Relaxed structures from a DFT study of an adlayer of chd on Ir(111)

They can include metastable forms and reference structures, such as a clean host or a free molecule. Learned potentials proposed many of the starting structures, and made any amorphous part.

A slab (C24H32Ir96), relaxed in rev-vdW-DF2 with the first 64 atoms held:
152
Lattice="10.9144 0 0 -5.4572 9.4522 0 0 0 30" pbc="T T F"
Ir 1.364 0.788 6
Ir 4.093 0.788 6
Ir 6.822 0.788 6
Ir 9.55 0.788 6
Ir 0 3.151 6
Ir 2.729 3.151 6
Ir 5.457 3.151 6
Ir 8.186 3.151 6
Ir -1.364 5.514 6
Ir 1.364 5.514 6
Ir 4.093 5.514 6
Ir 6.822 5.514 6
Ir -2.729 7.877 6
Ir 0 7.877 6
Ir 2.729 7.877 6
Ir 5.457 7.877 6
Ir 0 0 8.228
Ir 2.729 0 8.228
Ir 5.457 0 8.228
Ir 8.186 0 8.228
Ir -1.364 2.363 8.228
Ir 1.364 2.363 8.228
Ir 4.093 2.363 8.228
Ir 6.822 2.363 8.228
Ir -2.729 4.726 8.228
Ir 0 4.726 8.228
Ir 2.729 4.726 8.228
Ir 5.457 4.726 8.228
Ir -4.093 7.089 8.228
Ir -1.364 7.089 8.228
Ir 1.364 7.089 8.228
Ir 4.093 7.089 8.228
Ir 0 1.575 10.456
Ir 2.729 1.575 10.456
Ir 5.457 1.575 10.456
Ir 8.186 1.575 10.456
Ir -1.364 3.938 10.456
Ir 1.364 3.938 10.456
Ir 4.093 3.938 10.456
Ir 6.822 3.938 10.456
Ir -2.729 6.301 10.456
Ir 0 6.301 10.456
Ir 2.729 6.301 10.456
Ir 5.457 6.301 10.456
Ir -4.093 8.665 10.456
Ir -1.364 8.665 10.456
Ir 1.364 8.665 10.456
Ir 4.093 8.665 10.456
Ir 1.364 0.788 12.684
Ir 4.093 0.788 12.684
Ir 6.822 0.788 12.684
Ir 9.55 0.788 12.684
Ir 0 3.151 12.684
Ir 2.729 3.151 12.684
Ir 5.457 3.151 12.684
Ir 8.186 3.151 12.684
Ir -1.364 5.514 12.684
Ir 1.364 5.514 12.684
Ir 4.093 5.514 12.684
Ir 6.822 5.514 12.684
Ir -2.729 7.877 12.684
Ir 0 7.877 12.684
Ir 2.729 7.877 12.684
Ir 5.457 7.877 12.684
Ir 2.736 -0.001 14.919
Ir 8.196 0.005 14.925
Ir 4.088 2.346 14.917
Ir 1.371 2.351 14.907
Ir 6.829 2.359 14.892
Ir 9.541 2.362 14.94
Ir 0.01 4.702 14.91
Ir 2.741 4.709 14.899
Ir 5.441 4.728 14.905
Ir 8.187 4.706 14.924
Ir -1.364 7.084 14.887
Ir 1.359 7.088 14.921
Ir 4.096 7.09 14.903
Ir 6.809 7.089 14.913
Ir 0.006 9.449 14.889
Ir 5.447 9.451 14.898
Ir 0.009 1.56 17.044
Ir 5.463 1.553 17.013
Ir -2.736 6.313 17.041
Ir 2.735 6.276 17.025
Ir 6.841 3.963 17.084
Ir 0.021 6.304 17.077
Ir -4.095 8.641 17.074
Ir -1.329 8.642 17.134
Ir 1.392 8.65 17.131
Ir 2.726 1.545 17.245
Ir 1.435 3.914 17.151
Ir 4.118 3.9 17.189
Ir -1.324 3.976 17.195
Ir 5.454 6.321 17.179
Ir 4.097 8.638 17.198
Ir 8.209 1.626 17.264
H 6.411 3.901 18.812
H -0.298 5.895 18.845
H -3.699 9.202 18.949
C 5.198 4.186 18.962
C -0.503 4.697 19.009
C 2.64 0.515 19.114
C 7.327 0.96 19.234
C 0.866 4.103 19.163
C 5.212 5.671 19.173
C 3.405 8.477 19.228
C 1.977 8.95 19.16
C -1.555 9.145 19.161
H -0.329 1.462 19.285
H 4.729 0.383 19.399
H 6.339 1.391 19.43
C 8.458 1.81 19.42
H 0.734 3.068 19.501
H 4.191 5.94 19.483
H 3.404 7.409 19.472
H 8.229 2.84 19.701
H 1.256 8.403 19.793
H 1.73 5.92 19.937
C 9.743 1.27 19.999
H 7.177 5.747 19.996
H -2.458 7.434 20.109
H 4.59 2.39 20.156
C 4.976 3.41 20.214
C 1.669 4.85 20.213
H 2.697 4.468 20.286
H -2.312 4.832 20.32
C -1.225 4.755 20.31
C 6.165 6.067 20.282
H -0.697 7.47 20.259
C -1.598 8.102 20.262
H 5.243 8.822 20.349
C 4.225 9.229 20.271
C 2.321 1.109 20.442
H 6.211 7.157 20.416
H 1.641 1.958 20.515
H -0.918 1.836 20.913
H 3.736 9.061 21.255
C 5.213 3.984 21.411
C -0.544 4.724 21.473
C 2.832 0.578 21.572
C 0.955 4.693 21.575
C 5.724 5.386 21.595
C -1.716 8.834 21.616
H -0.71 9.166 21.944
H 1.261 3.738 22.049
H 4.923 5.988 22.071
H 4.991 3.412 22.319
H 6.555 5.386 22.325
H 1.29 5.478 22.278
H -1.107 4.725 22.413
H -2.058 8.135 22.402
H 2.582 1.045 22.531
